Relaxed structures: K on Cd2SeTe(110)

The contact is strained to fit the semiconductor's face, in one or more orientations, and the learned potential PET-MAD chose the terminations. DFT then relaxed each cell, with the semiconductor's middle held.

A periodic cell with two interfaces (Cd44K24Se25Te26), relaxed in r2SCAN:
119
Lattice="9.0015 0 0 0 12.6484 0 1.6244 0.0232 35.8828" pbc="T T T"
Te 2.25 1.581 0
Te 6.751 1.581 0
Cd 0 6.213 0
Cd 4.501 6.213 0
Te 2.25 7.905 0
Te 6.751 7.905 0
Cd 0 12.537 0
Cd 4.501 12.537 0
Cd 2.25 3.273 2.25
Cd 6.751 3.273 2.25
Se 4.501 4.744 2.25
Se 9.002 4.744 2.25
Cd 2.25 9.598 2.25
Cd 6.751 9.598 2.25
Se 4.501 11.068 2.25
Se 9.002 11.068 2.25
Te 2.25 1.581 4.5
Te 6.751 1.581 4.5
Cd 4.501 6.213 4.5
Cd 9.002 6.213 4.5
Te 2.25 7.905 4.5
Te 6.751 7.905 4.5
Cd 4.501 12.537 4.5
Cd 9.002 12.537 4.5
Se 4.495 4.687 6.668
Se 8.991 4.664 6.663
Cd 6.698 9.545 6.74
Se 8.946 11.038 6.734
Se 4.494 11.063 6.731
Cd 2.262 3.206 6.8
Cd 6.718 3.189 6.826
Cd 2.234 9.602 6.761
Cd 8.985 0.064 8.779
Cd 9.077 6.202 8.795
Cd 4.453 12.631 8.876
Te 6.55 7.678 8.956
Te 2.245 8.013 9.07
Te 2.26 1.677 9.177
Te 6.707 1.68 9.232
Cd 4.19 5.641 9.159
Cd 6.61 10.156 10.178
Se 9.267 4.876 11.033
Cd 2.918 4.211 11.079
Cd 2.067 9.91 11.138
Se 4.43 11.108 11.187
Se 8.764 11.257 11.189
Cd 6.437 4.262 11.301
K 8.404 7.737 11.951
K 9.237 1.852 12.053
K 4.548 7.493 12.117
K 5.084 1.146 12.68
Se 2.833 3.192 13.52
Te 1.922 8.729 13.951
K 9.415 5.1 14.232
K 7.78 10.865 14.312
K 5.515 4.373 14.512
Te 6.654 7.571 15.115
Cd 2.937 10.884 15.294
Se 5.026 12.226 15.604
K 2.234 1.649 16.153
Te 7.936 2.62 16.243
K 3.988 8.303 16.882
K 9.225 7.787 17.21
K 6.53 5.269 17.776
K 6.906 10.749 17.822
Te 1.495 10.983 17.808
K 5.373 1.423 18.223
K 9.219 1.504 19.216
Se 7.484 7.095 20.102
Te 3.136 3.082 20.271
K 9.008 9.85 20.659
K 3.236 12.176 20.883
Te 6.782 12.453 20.996
K 1.341 5.824 21.211
K 5.312 9.243 21.419
K 6.07 4.399 21.47
Se 2.294 9.393 22.65
K 8.175 7.218 23.569
K 3.86 6.826 23.907
K 2.307 2.256 24.016
K 6.064 1.448 24.058
K 8.698 11.124 24.395
Se 1.379 5.138 24.546
Se 6.131 4.782 24.652
Cd 5.878 9.555 24.787
Cd 2.957 10.439 25.093
Cd 8.376 3.837 25.498
Cd 5.706 11.861 26.606
Te 8.501 1.337 26.671
Te 4.116 1.703 26.813
Te 8.301 8.182 26.772
Te 3.82 8.042 26.94
Cd 2.081 12.43 26.851
Cd 6.131 6.318 26.97
Cd 1.504 6.383 26.992
Cd 8.401 3.15 29.023
Cd 3.893 3.288 29.078
Se 1.594 4.748 29.108
Se 6.193 4.74 29.125
Cd 8.342 9.648 29.164
Cd 3.862 9.712 29.24
Se 1.601 11.114 29.176
Se 6.117 11.098 29.214
Te 3.875 1.604 31.383
Te 8.376 1.604 31.383
Cd 1.624 6.236 31.383
Cd 6.125 6.236 31.383
Te 3.875 7.928 31.383
Te 8.376 7.928 31.383
Cd 1.624 12.56 31.383
Cd 6.125 12.56 31.383
Cd 3.875 3.297 33.633
Cd 8.376 3.297 33.633
Se 1.624 4.767 33.633
Se 6.125 4.767 33.633
Cd 3.875 9.621 33.633
Cd 8.376 9.621 33.633
Se 1.624 11.091 33.633
Se 6.125 11.091 33.633

A periodic cell with two interfaces (Cd33K16Se19Te20), relaxed in r2SCAN:
88
Lattice="4.5008 6.3242 0 -9.0015 6.3242 0 6.885 -1.6404 35.1005" pbc="T T T"
Te -2.25 1.58 0
Cd -4.501 6.213 0
Cd 0 6.213 0
Te -6.751 7.905 0
Te -2.25 7.905 0
Cd -4.501 12.537 0
Cd -2.25 3.273 2.25
Cd 2.25 3.273 2.25
Se -4.501 4.744 2.25
Se 0 4.744 2.25
Cd -2.25 9.598 2.25
Se -4.501 11.068 2.25
Cd -4.501 6.213 4.5
Cd 0 6.213 4.5
Cd 4.501 6.213 4.5
Te -6.751 7.905 4.5
Te -2.25 7.905 4.5
Te 2.25 7.905 4.5
Cd -2.301 3.299 6.688
Se -4.541 4.746 6.747
Se -0.024 4.699 6.72
Se 4.549 4.716 6.689
Cd 2.281 3.261 6.777
Cd -2.241 9.514 6.818
Cd 4.709 6.253 8.837
Te 2.215 7.736 8.847
Cd -4.659 6.288 8.928
Cd -0.095 6.065 9.004
Te -2.285 7.863 9.146
Te 2.269 1.811 9.177
Cd -2.382 3.666 10.409
Se -4.611 4.751 11.13
Se 4.62 5.034 11.121
Se -0.115 4.606 11.245
Cd -2.404 9.663 11.34
Cd 2.649 3.127 11.804
K 2.19 6.602 12.194
K -2.449 6.152 12.925
K 2.359 -0.07 13.466
Te -2.738 9.253 14.174
K -0.007 2.829 14.374
Cd 3.348 3.464 14.493
K 0.25 8.123 15.218
Te 2.952 6.137 15.504
Te -2.447 4.466 15.84
Te 2.403 2.01 16.825
K 5.911 4.986 17.014
K -3.322 7.378 17.008
K 0.359 4.946 17.765
K 4.139 7.273 18.947
K 0.855 10.286 18.947
K 3.772 1.513 19.924
Se -2.142 6.443 19.936
Se 6.335 5.284 20.234
K -1.182 9.028 21.169
Te 2.278 8.294 21.767
K 0.219 5.537 22.144
K -3.231 5.31 22.815
K 4.529 4.388 22.911
K 6.933 6.605 23.371
Se 1.714 3.271 23.77
Se 7.485 3.377 24.072
Cd 3.756 8.78 24.375
Cd 0.876 8.659 24.512
Te 4.562 6.246 25.924
Te 0.055 6.294 25.95
Te 4.776 0.105 25.98
Cd -2.206 4.362 26.129
Cd 2.258 4.526 26.093
Cd 7.091 4.683 26.346
Cd 4.638 1.623 28.309
Se 2.357 3.072 28.348
Cd 0.121 7.89 28.289
Cd 4.628 7.881 28.279
Se 6.898 3.087 28.432
Se 2.385 9.353 28.465
Te 4.635 -0.06 30.6
Cd -2.117 4.573 30.6
Cd 2.384 4.573 30.6
Cd 6.885 4.573 30.6
Te 0.134 6.264 30.6
Te 4.635 6.264 30.6
Cd 4.635 1.633 32.85
Se 2.384 3.103 32.85
Se 6.885 3.103 32.85
Cd 0.134 7.957 32.85
Cd 4.635 7.957 32.85
Se 2.384 9.427 32.85
